Relaxed structures from a DFT study of interstitial H near the interface of Si3N4 on the polar faces of GaN

They can include metastable forms and reference structures, such as a clean host or a free molecule. Learned potentials proposed many of the starting structures, and made any amorphous part.

A periodic cell (Ga75H22N146Si50, charge +1), relaxed in r2SCAN:
293
Lattice="11.4786 0 0 -0.4415 11.4701 0 -0.2932 -0.2245 23.9293" pbc="T T T"
H 7.13 10.294 0.004
N 10.148 1.233 0.427
N 0.027 6.616 0.533
N 9.175 4.399 0.682
N 6.98 1.963 0.797
N 3.826 2.706 0.837
N 0.751 3.555 0.833
N 6.117 4.974 0.759
N 2.15 8.851 0.829
N 10.515 9.626 0.764
N 4.286 11.086 0.78
N 1.669 0.424 0.856
N 3.042 5.768 0.87
N 8.271 7.342 0.898
N 5.241 8.072 0.889
N 7.376 10.395 0.98
Ga 8.726 2.497 1.235
Ga 9.188 10.975 1.244
Ga 0.384 1.673 1.35
Ga 10.107 7.81 1.279
Ga 6.507 0.275 1.441
Ga 3.361 0.896 1.446
Ga 5.678 3.169 1.398
Ga 10.942 4.864 1.41
Ga 7.83 5.548 1.447
Ga 4.74 6.253 1.403
Ga 1.771 7.023 1.357
Ga 0.82 10.172 1.366
Ga 2.569 4.075 1.458
Ga 6.98 8.607 1.538
Ga 3.9 9.335 1.487
N 10.078 7.8 3.25
N 9.168 10.95 3.232
N 0.343 1.73 3.341
N 8.784 2.502 3.262
N 10.962 4.822 3.335
N 6.506 0.199 3.395
N 3.451 0.94 3.408
N 5.639 3.256 3.363
N 2.557 3.997 3.406
N 7.861 5.537 3.37
N 4.804 6.31 3.378
N 1.684 7.09 3.353
N 6.99 8.607 3.447
N 3.889 9.361 3.413
N 0.767 10.104 3.368
Ga 10.434 9.61 3.798
Ga 7 1.997 3.948
Ga 1.662 0.434 3.965
Ga 10.072 1.23 3.968
Ga 3.889 2.732 4.015
Ga 0.794 3.5 3.995
Ga 9.203 4.262 3.971
Ga 6.091 5.023 4.01
Ga 3.016 5.8 3.974
Ga -0.061 6.593 3.993
Ga 8.331 7.319 3.994
Ga 5.218 8.074 4.04
Ga 2.1 8.86 4.009
Ga 7.423 10.427 3.981
Ga 4.326 11.155 4.05
N 10.324 9.637 5.796
H -0.308 10.201 5.756
N 10.089 1.218 5.944
N 7.006 1.99 5.924
N 9.219 4.278 5.925
N 3.024 5.802 5.944
N -0.052 6.586 5.948
N 8.361 7.349 5.941
N 7.407 10.417 5.94
N 1.691 0.444 5.974
N 3.907 2.757 5.971
N 0.809 3.496 5.955
N 6.122 5.035 5.954
N 5.249 8.076 5.977
N 2.17 8.86 5.977
N 4.329 11.159 6.001
Ga 6.542 0.221 6.599
Ga 3.482 1.008 6.629
Ga 0.367 1.729 6.64
Ga 8.76 2.502 6.579
Ga 5.684 3.253 6.59
Ga 2.574 4.024 6.603
Ga 10.982 4.784 6.586
Ga 7.89 5.555 6.557
Ga 4.789 6.288 6.6
Ga 1.722 7.067 6.606
Ga 10.117 7.849 6.595
Ga 7.016 8.618 6.57
Ga 3.97 9.351 6.616
Ga 9.121 10.953 6.614
Ga 1.227 10.23 6.843
N 8.767 2.498 8.531
N 5.675 3.24 8.54
N 11.001 4.795 8.536
N 7.892 5.571 8.492
N 4.797 6.288 8.545
N 1.73 7.088 8.542
N 10.13 7.918 8.532
N 7.008 8.628 8.511
N 6.552 0.196 8.559
N 3.451 0.968 8.582
N 0.396 1.724 8.607
N 2.583 4.016 8.559
N 3.905 9.355 8.553
N 9.221 10.91 8.558
N 0.863 10.152 8.675
Ga 9.213 4.303 9.128
Ga -0.044 6.601 9.146
Ga 8.347 7.357 9.119
Ga 10.088 1.231 9.205
Ga 7 1.982 9.191
Ga 3.911 2.758 9.228
Ga 6.141 5.019 9.16
Ga 3.027 5.792 9.208
Ga 5.253 8.076 9.151
Ga 7.445 10.396 9.196
Ga 4.329 11.142 9.192
Ga 1.723 0.483 9.348
Ga 0.838 3.52 9.251
Ga 2.179 8.822 9.289
Ga 10.544 9.683 9.292
N 9.208 4.341 11.047
N 8.36 7.38 11.029
N 10.07 1.241 11.138
N 6.154 4.986 11.106
N 3.016 5.798 11.147
N -0.047 6.637 11.059
N 5.257 8.047 11.08
N 4.284 11.094 11.121
N 7.002 1.962 11.154
N 3.907 2.756 11.177
N 0.835 3.527 11.243
N 2.167 8.825 11.214
N 7.439 10.394 11.156
N 1.727 0.436 11.301
N 10.567 9.745 11.311
Ga 6.487 0.158 11.722
Ga 8.781 2.567 11.701
Ga 10.967 4.869 11.661
Ga 7.883 5.625 11.718
Ga 4.809 6.249 11.712
Ga 10.104 7.898 11.739
Ga 7.012 8.585 11.709
Ga 5.68 3.22 11.785
Ga 1.687 7.038 11.837
Ga 3.955 9.285 11.783
Ga 3.507 0.968 11.889
Ga 0.349 1.719 11.875
Ga 2.613 4.05 11.934
Ga 9.133 11.002 11.884
Ga 0.941 10.1 12.034
H 0.192 1.518 13.405
N 6.113 -0.011 13.548
H 3.771 1.12 13.462
N 8.953 2.948 13.549
N 10.801 5.197 13.587
N 8.093 5.775 13.63
N 5.023 6.096 13.603
N 10.008 7.819 13.631
N 6.993 8.277 13.593
N 1.411 7.116 13.749
N 2.96 4.27 13.801
N 4.072 8.678 13.754
N 9.038 -0.017 13.929
N 5.591 3.129 13.866
H -0.007 4.531 14.009
N 1.575 9.806 13.962
H 6.562 3.379 14.092
Si 9.157 4.569 14.085
H 4.275 9.609 14.15
Si 8.411 7.417 14.153
Si 5.508 7.602 14.202
Si -0.21 6.831 14.273
Si 4.566 4.643 14.361
H 0.455 2.652 14.457
Si 2.392 8.326 14.491
H 9.336 10.959 14.485
Si 5.61 1.32 14.582
Si 6.971 11.162 14.62
Si 8.845 1.709 14.711
N 0.558 3.396 15.152
N 7.268 1.363 15.279
Si 2.182 3.898 15.271
Si 0.901 10.589 15.256
N 1.527 0.797 15.501
N 9.209 4.32 15.749
N 10.675 10.635 15.676
N 3.376 2.728 15.846
N 4.665 0.447 15.902
N 10.105 1.828 15.906
N 5.702 7.638 15.91
N 8.477 7.852 15.857
N 6.597 10.162 15.928
N -0.381 6.78 16.018
N 4.718 4.823 16.089
Si 10.62 3.452 16.176
N 2.812 8.031 16.174
Si -0.096 0.795 16.281
Si 3.027 1.166 16.278
H 9.045 5.106 16.365
N 1.96 5.247 16.398
Si 7.046 8.577 16.447
Si 9.811 7.574 16.902
Si 4.383 7.916 16.906
N 1.294 10.017 16.895
Si 5.279 10.853 16.921
Si 4.546 3.33 16.983
H 6.434 2.052 17.07
Si 3.455 5.383 17.205
Si 0.508 5.741 17.156
Si -0.36 10.186 17.298
N 4.255 9.567 17.532
N 11.079 4.199 17.616
Si 2.517 9.158 17.606
N 5.702 2.349 17.722
H 6.813 6.033 17.839
N 2.598 1.339 17.925
N 10.308 8.905 17.942
N -0.14 0.305 18.002
N 9.4 6.422 18.089
N 4.071 6.686 18.104
N 6.859 0.108 18.175
N 3.502 3.989 18.198
N 7.091 8.755 18.157
H 2.054 0.596 18.338
H 8.744 2.128 18.647
N 0.61 6.736 18.59
Si 7.929 5.979 18.796
Si 2.675 2.718 18.933
Si 7.376 10.348 18.884
N 9.644 2.193 19.116
Si 10.064 3.874 19.053
Si 5.918 1.261 19.154
N 8.357 4.414 19.339
N 2.112 8.839 19.338
Si 10.363 0.673 19.413
Si 10.57 6.499 19.373
N 8.983 10.659 19.504
Si 10.115 9.284 19.645
Si 6.505 8.113 19.721
Si 4.28 6.265 19.828
Si 1.61 7.256 19.942
N 4.981 -0.079 19.955
N 1.301 3.014 19.962
N 3.814 2.287 20.12
N 10.932 4.965 20.078
N 5.43 4.889 20.173
N 7.501 6.849 20.25
N 2.569 5.847 20.273
N 9.904 7.758 20.318
N 4.897 7.912 20.277
N 6.642 9.742 20.32
N 6.402 2.46 20.373
Si 7.115 4.026 20.436
N 2.144 0.307 20.507
Si 1.131 4.641 20.608
N -0.026 9.877 20.603
Si 1.719 10.052 20.584
Si 3.777 0.728 20.794
Si 4.896 3.354 20.755
Si 4.783 9.723 20.804
Si 1.13 1.586 21.049
N 10.988 0.928 21.13
H -0.386 10.69 21.117
Si 8.697 7.364 21.468
H 0.167 8.221 21.522
N 0.709 7.357 21.564
N 3.138 9.863 21.681
Si 7.265 10.085 21.917
N 8.361 0.279 22.138
N 7.359 4.294 22.176
N 0.78 4.816 22.32
N 8.212 8.738 22.323
N 4.51 3.627 22.414
N 9.547 6.018 22.362
N 5.531 10.137 22.41
H 7.555 0.823 22.468
N 4.074 0.929 22.474
Si 9.799 1.258 22.479
N 1.669 2.284 22.539
N 10.116 3.03 22.513
H 5.488 6.117 22.565
Si -0.16 6.223 22.636
Si 8.965 4.39 22.831
Si 5.779 4.717 22.935
Si 3.421 2.395 23.041
Si 0.376 3.341 23.035
Si 4.046 10.816 22.954
H 1.918 8.625 23.736
H 10.165 9.388 23.669
H 7.903 7.268 23.816
H 4.981 7.904 23.797

A periodic cell (Ga75H22N146Si50, net moment 1 μB), relaxed in r2SCAN:
293
Lattice="11.4786 0 0 -0.4415 11.4701 0 -0.2932 -0.2245 23.9293" pbc="T T T"
H 7.246 10.305 0.023
N 10.16 1.234 0.445
N 0.032 6.63 0.535
N 9.185 4.406 0.687
N 1.687 0.443 0.828
N 6.994 1.966 0.798
N 3.84 2.714 0.839
N 0.762 3.57 0.837
N 6.132 4.979 0.764
N 3.064 5.771 0.848
N 2.169 8.859 0.813
N 10.535 9.639 0.765
N 4.302 11.092 0.783
N 8.291 7.354 0.912
N 5.261 8.08 0.893
N 7.418 10.405 1.012
Ga 8.739 2.501 1.253
Ga 1.789 7.027 1.341
Ga 10.124 7.841 1.321
Ga 9.233 10.974 1.317
Ga 6.529 0.274 1.449
Ga 0.402 1.684 1.359
Ga 5.692 3.171 1.409
Ga 10.951 4.88 1.421
Ga 4.754 6.262 1.412
Ga 0.841 10.188 1.357
Ga 3.373 0.903 1.454
Ga 2.585 4.086 1.463
Ga 7.845 5.56 1.459
Ga 3.913 9.339 1.492
Ga 6.995 8.616 1.557
N 0.355 1.749 3.336
N 8.797 2.506 3.271
N 10.969 4.841 3.342
N 1.713 7.072 3.318
N 10.078 7.841 3.276
N 0.82 10.151 3.326
N 9.222 10.938 3.298
N 6.533 0.197 3.402
N 3.476 0.951 3.404
N 5.655 3.26 3.369
N 2.572 4 3.406
N 7.873 5.547 3.379
N 4.818 6.316 3.382
N 3.903 9.364 3.412
N 6.996 8.615 3.461
Ga 1.683 0.461 3.983
Ga 10.092 1.238 3.992
Ga 7.014 1.997 3.96
Ga 3.903 2.735 4.028
Ga 0.802 3.516 3.998
Ga 9.213 4.27 3.982
Ga 6.103 5.029 4.02
Ga 3.031 5.802 3.979
Ga -0.049 6.621 4.01
Ga 8.343 7.334 4.01
Ga 2.109 8.86 4.014
Ga 10.538 9.64 3.966
Ga 7.457 10.428 4.006
Ga 5.224 8.085 4.057
Ga 4.342 11.157 4.055
H 0.373 8.371 4.807
N 7.006 1.99 5.932
N 9.212 4.274 5.934
N 3.022 5.806 5.946
N 1.688 0.457 5.958
N 10.091 1.229 5.957
N 3.902 2.744 5.979
N 0.81 3.507 5.955
N 6.115 5.034 5.962
N -0.071 6.562 5.982
N 8.345 7.346 5.954
N 5.231 8.096 5.991
N 2.151 8.883 5.987
N 10.515 9.663 5.952
N 7.45 10.417 5.959
N 4.344 11.164 5.999
Ga 6.559 0.213 6.6
Ga 3.445 0.967 6.622
Ga 0.38 1.73 6.625
Ga 8.76 2.495 6.588
Ga 5.673 3.246 6.593
Ga 2.576 4.025 6.601
Ga 10.976 4.773 6.6
Ga 7.885 5.555 6.564
Ga 4.784 6.301 6.6
Ga 1.715 7.084 6.601
Ga 10.101 7.878 6.608
Ga 7.007 8.626 6.576
Ga 3.911 9.377 6.62
Ga 0.81 10.156 6.629
Ga 9.204 10.924 6.618
N 8.758 2.498 8.541
N 5.667 3.238 8.545
N 7.881 5.567 8.501
N 4.789 6.29 8.548
N 1.719 7.089 8.541
N 6.998 8.628 8.521
N 6.547 0.196 8.562
N 3.445 0.968 8.578
N 0.39 1.728 8.599
N 2.577 4.02 8.56
N 10.992 4.787 8.551
N 10.109 7.906 8.556
N 3.897 9.359 8.559
N 0.818 10.15 8.598
N 9.212 10.913 8.578
Ga 9.203 4.301 9.133
Ga -0.054 6.6 9.141
Ga 8.335 7.355 9.125
Ga 5.237 8.083 9.144
Ga 10.086 1.231 9.2
Ga 6.993 1.98 9.191
Ga 3.898 2.752 9.218
Ga 0.835 3.513 9.247
Ga 6.129 5.019 9.158
Ga 3.015 5.8 9.203
Ga 2.136 8.861 9.226
Ga 7.442 10.399 9.192
Ga 4.319 11.145 9.181
Ga 1.708 0.444 9.289
Ga 10.545 9.682 9.287
N 8.345 7.378 11.039
N 10.064 1.244 11.14
N 9.198 4.341 11.056
N 6.142 4.986 11.109
N 3.006 5.802 11.147
N -0.058 6.635 11.06
N 5.247 8.047 11.08
N 4.277 11.096 11.116
N 6.994 1.961 11.159
N 3.897 2.758 11.173
N 0.829 3.527 11.244
N 2.147 8.833 11.182
N 7.43 10.395 11.159
N 1.719 0.43 11.271
N 10.555 9.744 11.32
Ga 6.477 0.156 11.718
Ga 8.774 2.565 11.702
Ga 10.961 4.868 11.656
Ga 7.871 5.624 11.719
Ga 4.798 6.252 11.707
Ga 10.093 7.898 11.734
Ga 6.999 8.588 11.707
Ga 5.669 3.219 11.777
Ga 1.676 7.051 11.819
Ga 3.933 9.283 11.753
Ga 3.491 0.966 11.868
Ga 0.351 1.712 11.859
Ga 2.605 4.053 11.927
Ga 9.127 11.001 11.871
Ga 0.93 10.104 12.013
H 3.769 1.122 13.448
H 0.207 1.518 13.395
N 6.103 -0.012 13.549
N 8.946 2.949 13.553
N 10.794 5.198 13.588
N 8.082 5.774 13.635
N 5.014 6.099 13.603
N 9.999 7.819 13.632
N 6.985 8.28 13.595
N 1.404 7.123 13.741
N 4.06 8.678 13.745
N 2.953 4.271 13.8
N 9.027 -0.011 13.934
N 5.58 3.131 13.866
H -0.013 4.534 14.006
N 1.569 9.811 13.961
H 6.553 3.379 14.088
Si 9.151 4.571 14.084
H 4.265 9.615 14.127
Si 8.402 7.418 14.151
Si 5.497 7.607 14.197
Si -0.217 6.834 14.267
Si 4.559 4.645 14.357
H 0.447 2.655 14.452
Si 2.385 8.332 14.483
H 9.325 10.961 14.483
Si 5.596 1.321 14.574
Si 6.961 11.167 14.619
Si 8.835 1.71 14.712
N 0.552 3.394 15.152
N 7.255 1.367 15.279
Si 2.176 3.899 15.268
Si 0.895 10.592 15.254
N 1.52 0.799 15.506
N 10.67 10.637 15.68
N 3.368 2.73 15.848
N 9.205 4.324 15.751
N 4.655 0.449 15.904
N 10.096 1.83 15.911
N 5.695 7.642 15.908
N 8.47 7.854 15.858
N 6.591 10.166 15.929
N -0.385 6.784 16.016
N 4.711 4.824 16.088
Si 10.614 3.454 16.174
N 2.805 8.035 16.171
Si -0.103 0.798 16.283
Si 3.02 1.168 16.28
H 9.047 5.114 16.363
N 1.955 5.248 16.398
Si 7.04 8.581 16.444
Si 9.807 7.579 16.9
Si 4.376 7.92 16.903
N 1.29 10.022 16.897
Si 5.272 10.857 16.92
Si 4.54 3.332 16.981
H 6.424 2.052 17.065
Si 3.45 5.385 17.203
Si 0.503 5.746 17.154
Si -0.363 10.191 17.301
N 4.25 9.569 17.532
N 11.075 4.202 17.614
Si 2.512 9.161 17.604
N 5.697 2.352 17.72
H 6.812 6.037 17.838
N 2.594 1.342 17.928
N 10.304 8.909 17.943
N -0.143 0.309 18.006
N 9.399 6.427 18.089
N 4.066 6.689 18.102
N 6.856 0.112 18.174
N 3.498 3.993 18.198
N 7.088 8.759 18.156
H 2.048 0.601 18.341
N 0.608 6.74 18.589
H 8.744 2.13 18.653
Si 7.928 5.983 18.796
Si 2.672 2.722 18.936
Si 7.374 10.353 18.883
N 9.644 2.197 19.122
Si 10.063 3.878 19.053
Si 5.915 1.266 19.153
N 8.357 4.418 19.337
N 2.109 8.843 19.338
Si 10.364 0.677 19.422
Si 10.569 6.504 19.373
N 8.98 10.664 19.507
Si 10.112 9.289 19.647
Si 6.504 8.118 19.722
Si 4.279 6.268 19.826
Si 1.608 7.26 19.942
N 4.978 -0.073 19.954
N 1.298 3.019 19.964
N 3.814 2.293 20.122
N 10.93 4.969 20.076
N 5.43 4.894 20.168
N 7.5 6.853 20.249
N 2.567 5.852 20.273
N 9.902 7.763 20.319
N 4.896 7.916 20.275
N 6.641 9.747 20.32
N 6.402 2.465 20.37
Si 7.117 4.029 20.439
N 2.144 0.312 20.511
Si 1.127 4.645 20.612
N -0.026 9.882 20.601
Si 1.719 10.057 20.586
Si 3.777 0.733 20.798
Si 4.897 3.36 20.756
Si 4.782 9.729 20.807
N 10.99 0.93 21.138
Si 1.131 1.592 21.056
H -0.386 10.696 21.117
Si 8.696 7.365 21.471
H 0.167 8.227 21.521
N 0.707 7.362 21.561
N 3.139 9.87 21.68
Si 7.262 10.089 21.919
N 8.365 0.28 22.149
N 7.364 4.295 22.177
N 0.776 4.824 22.321
N 8.208 8.741 22.32
N 4.518 3.632 22.414
N 9.547 6.02 22.361
N 5.532 10.141 22.408
H 7.564 0.819 22.503
N 4.079 0.934 22.475
Si 9.804 1.255 22.502
N 1.677 2.297 22.539
N 10.122 3.03 22.521
H 5.497 6.116 22.565
Si -0.162 6.232 22.645
Si 8.97 4.392 22.839
Si 5.787 4.718 22.944
Si 3.429 2.402 23.048
Si 0.382 3.349 23.044
Si 4.053 10.823 22.962
H 1.945 8.635 23.721
H 10.159 9.404 23.674
H 7.93 7.279 23.831
H 5.005 7.911 23.802

A periodic cell (Ga75H22N146Si50, net moment 1 μB), relaxed in r2SCAN:
293
Lattice="11.4786 0 0 -0.4415 11.4701 0 -0.2932 -0.2245 23.9293" pbc="T T T"
N 10.156 1.248 0.387
N 0.044 6.61 0.501
N 9.18 4.405 0.679
N 10.518 9.627 0.702
N 1.683 0.448 0.781
N 6.985 1.961 0.797
N 3.832 2.709 0.836
N 0.755 3.562 0.825
N 6.121 4.971 0.765
N 2.174 8.838 0.773
N 4.29 11.087 0.777
N 3.049 5.767 0.864
N 8.248 7.337 0.859
N 5.243 8.069 0.892
N 7.354 10.383 0.936
Ga 8.73 2.5 1.244
Ga 10.098 7.788 1.195
Ga 9.166 10.988 1.154
Ga 0.391 1.67 1.335
Ga 0.855 10.182 1.265
Ga 3.359 0.897 1.447
Ga 5.682 3.165 1.408
Ga 10.947 4.87 1.416
Ga 4.742 6.252 1.415
Ga 1.776 7.025 1.351
Ga 6.516 0.272 1.453
Ga 2.574 4.078 1.463
Ga 7.834 5.551 1.457
Ga 6.982 8.606 1.545
Ga 3.902 9.334 1.487
N 10.083 7.761 3.148
N 9.154 10.993 3.123
N 0.833 10.12 3.246
N 0.351 1.727 3.32
N 8.79 2.51 3.265
N 10.969 4.82 3.337
N 1.684 7.089 3.341
N 6.523 0.192 3.403
N 3.456 0.94 3.399
N 5.645 3.255 3.369
N 2.563 3.997 3.406
N 7.866 5.548 3.378
N 4.807 6.313 3.385
N 3.897 9.358 3.408
N 7.003 8.611 3.45
Ga 10.472 9.627 3.568
Ga 1.661 0.423 3.972
Ga 10.081 1.218 3.956
Ga 7.008 1.994 3.956
Ga 3.891 2.727 4.024
Ga 0.797 3.495 3.993
Ga 9.207 4.268 3.977
Ga 6.096 5.026 4.018
Ga 3.014 5.805 3.979
Ga -0.068 6.607 3.987
Ga 8.364 7.34 3.995
Ga 2.096 8.866 4.006
Ga 7.469 10.428 3.983
Ga 5.226 8.082 4.051
Ga 4.333 11.152 4.05
H 10.526 9.674 5.362
N 10.088 1.207 5.941
N 7.007 1.986 5.93
N 9.215 4.276 5.932
N 3.015 5.808 5.948
N 8.361 7.347 5.949
N 1.688 0.442 5.959
N 3.901 2.744 5.976
N 0.807 3.498 5.953
N 6.113 5.033 5.96
N -0.076 6.589 5.95
N 5.237 8.096 5.987
N 2.126 8.884 5.967
N 7.47 10.419 5.95
N 4.34 11.158 5.997
N 10.553 9.658 6.412
Ga 6.557 0.206 6.594
Ga 3.447 0.97 6.62
Ga 0.376 1.717 6.625
Ga 8.765 2.494 6.58
Ga 5.673 3.243 6.591
Ga 2.573 4.022 6.599
Ga 10.983 4.784 6.586
Ga 7.882 5.553 6.56
Ga 4.782 6.3 6.598
Ga 1.705 7.091 6.594
Ga 7.017 8.627 6.574
Ga 3.902 9.366 6.609
Ga 10.093 7.815 6.699
Ga 0.892 10.173 6.742
Ga 9.169 10.96 6.715
N 8.763 2.499 8.538
N 5.669 3.236 8.543
N 10.997 4.787 8.543
N 7.879 5.566 8.5
N 4.79 6.289 8.546
N 1.717 7.091 8.541
N 7.005 8.628 8.523
N 6.545 0.192 8.561
N 3.445 0.97 8.581
N 0.39 1.719 8.606
N 2.578 4.017 8.559
N 10.105 7.87 8.633
N 3.897 9.353 8.553
N 0.855 10.157 8.688
N 9.192 10.931 8.655
Ga 9.207 4.303 9.131
Ga 5.24 8.082 9.143
Ga 10.088 1.245 9.235
Ga 6.996 1.977 9.188
Ga 3.902 2.751 9.218
Ga 0.835 3.51 9.245
Ga 6.129 5.015 9.157
Ga 3.016 5.799 9.199
Ga -0.041 6.584 9.174
Ga 8.322 7.345 9.155
Ga 7.427 10.396 9.223
Ga 4.316 11.141 9.179
Ga 1.719 0.459 9.331
Ga 2.155 8.846 9.264
Ga 10.549 9.679 9.305
N 9.2 4.341 11.057
N 6.145 4.984 11.109
N 3.011 5.798 11.146
N -0.047 6.626 11.087
N 8.34 7.374 11.063
N 5.249 8.047 11.081
N 4.277 11.093 11.118
N 10.069 1.251 11.167
N 6.996 1.959 11.158
N 3.901 2.756 11.175
N 0.831 3.525 11.245
N 2.158 8.822 11.211
N 7.426 10.391 11.182
N 1.725 0.438 11.309
N 10.559 9.743 11.34
Ga 6.476 0.156 11.723
Ga 8.772 2.568 11.711
Ga 10.963 4.861 11.669
Ga 7.871 5.618 11.731
Ga 4.801 6.251 11.707
Ga 10.096 7.894 11.742
Ga 6.997 8.586 11.723
Ga 5.672 3.218 11.778
Ga 1.687 7.041 11.839
Ga 3.942 9.282 11.77
Ga 3.503 0.969 11.88
Ga 0.354 1.719 11.884
Ga 2.608 4.051 11.926
Ga 9.129 11 11.883
Ga 0.935 10.1 12.026
H 0.199 1.535 13.419
H 3.815 1.137 13.463
N 6.102 -0.019 13.55
N 8.938 2.951 13.561
N 10.793 5.193 13.599
N 8.08 5.771 13.646
N 5.015 6.098 13.602
N 10.001 7.813 13.639
N 6.986 8.278 13.608
N 2.955 4.268 13.799
N 1.408 7.116 13.756
N 4.066 8.675 13.756
N 9.026 -0.011 13.941
N 5.584 3.132 13.862
H -0.016 4.529 14.019
N 1.577 9.807 13.967
H 6.556 3.378 14.089
Si 9.148 4.569 14.096
H 4.271 9.61 14.142
Si 8.405 7.415 14.157
Si 5.5 7.602 14.204
Si -0.215 6.83 14.273
Si 4.562 4.642 14.354
H 0.448 2.657 14.456
Si 2.389 8.328 14.492
H 9.324 10.962 14.49
Si 5.584 1.317 14.567
Si 6.959 11.167 14.622
Si 8.83 1.709 14.717
N 0.556 3.393 15.16
N 7.248 1.366 15.277
Si 2.18 3.898 15.269
Si 0.9 10.591 15.254
N 1.525 0.799 15.5
N 10.675 10.637 15.675
N 3.374 2.728 15.845
N 9.204 4.321 15.762
N 4.654 0.444 15.904
N 10.097 1.829 15.91
N 5.698 7.637 15.914
N 8.474 7.854 15.862
N 6.59 10.165 15.93
N -0.383 6.782 16.02
N 4.716 4.824 16.084
Si 10.616 3.452 16.179
N 2.809 8.034 16.179
Si -0.1 0.799 16.275
Si 3.024 1.166 16.277
H 9.053 5.113 16.374
N 1.961 5.247 16.398
Si 7.042 8.58 16.444
Si 9.811 7.579 16.901
Si 4.381 7.92 16.908
N 1.294 10.025 16.897
Si 5.274 10.856 16.92
Si 4.546 3.332 16.977
H 6.427 2.047 17.058
Si 3.457 5.385 17.201
Si 0.508 5.744 17.153
Si -0.359 10.193 17.297
N 4.253 9.569 17.536
N 11.08 4.203 17.616
Si 2.516 9.163 17.604
N 5.703 2.351 17.715
H 6.816 6.038 17.839
N 2.598 1.341 17.924
N 10.31 8.911 17.94
N -0.139 0.312 17.998
N 9.402 6.428 18.09
N 4.073 6.687 18.103
N 6.859 0.114 18.171
N 3.506 3.992 18.194
N 7.092 8.759 18.155
H 2.05 0.602 18.338
H 8.745 2.136 18.635
N 0.613 6.741 18.585
Si 7.931 5.985 18.797
Si 2.679 2.721 18.928
Si 7.377 10.354 18.878
Si 5.92 1.268 19.149
N 9.642 2.2 19.111
Si 10.065 3.881 19.052
N 8.36 4.421 19.34
N 2.112 8.844 19.335
Si 10.364 0.682 19.408
Si 10.575 6.505 19.369
N 8.984 10.667 19.498
Si 10.116 9.292 19.643
Si 6.507 8.12 19.72
Si 4.284 6.268 19.825
N 4.981 -0.072 19.949
N 1.303 3.019 19.95
Si 1.615 7.26 19.935
N 3.816 2.294 20.117
N 10.936 4.971 20.073
N 5.433 4.895 20.168
N 7.504 6.857 20.248
N 2.574 5.851 20.264
N 9.91 7.765 20.313
N 4.899 7.917 20.273
N 6.642 9.751 20.315
N 6.404 2.468 20.368
Si 7.117 4.032 20.438
N 2.147 0.313 20.503
Si 1.137 4.643 20.599
N -0.025 9.885 20.602
Si 1.721 10.058 20.583
Si 3.779 0.735 20.792
Si 4.898 3.361 20.754
Si 4.784 9.732 20.799
Si 1.135 1.594 21.043
N 10.991 0.939 21.118
H -0.383 10.703 21.111
N 0.716 7.361 21.549
Si 8.703 7.373 21.462
H 0.175 8.225 21.512
N 3.14 9.87 21.675
Si 7.269 10.101 21.909
N 8.363 0.295 22.121
N 7.362 4.3 22.175
N 0.792 4.82 22.305
N 8.22 8.755 22.304
N 4.515 3.631 22.411
N 9.553 6.027 22.352
N 5.532 10.148 22.398
H 7.561 0.833 22.472
N 4.079 0.935 22.469
Si 9.803 1.278 22.467
N 1.677 2.299 22.525
N 10.122 3.049 22.495
H 5.494 6.115 22.568
Si -0.148 6.223 22.622
Si 8.97 4.4 22.83
Si 5.783 4.716 22.945
Si 3.425 2.4 23.043
Si 0.384 3.351 23.03
Si 4.048 10.824 22.956
H 10.154 9.384 23.608
H 1.979 8.573 23.684
H 7.833 7.248 23.783
H 4.985 7.892 23.801
H 6.742 10.035 23.91
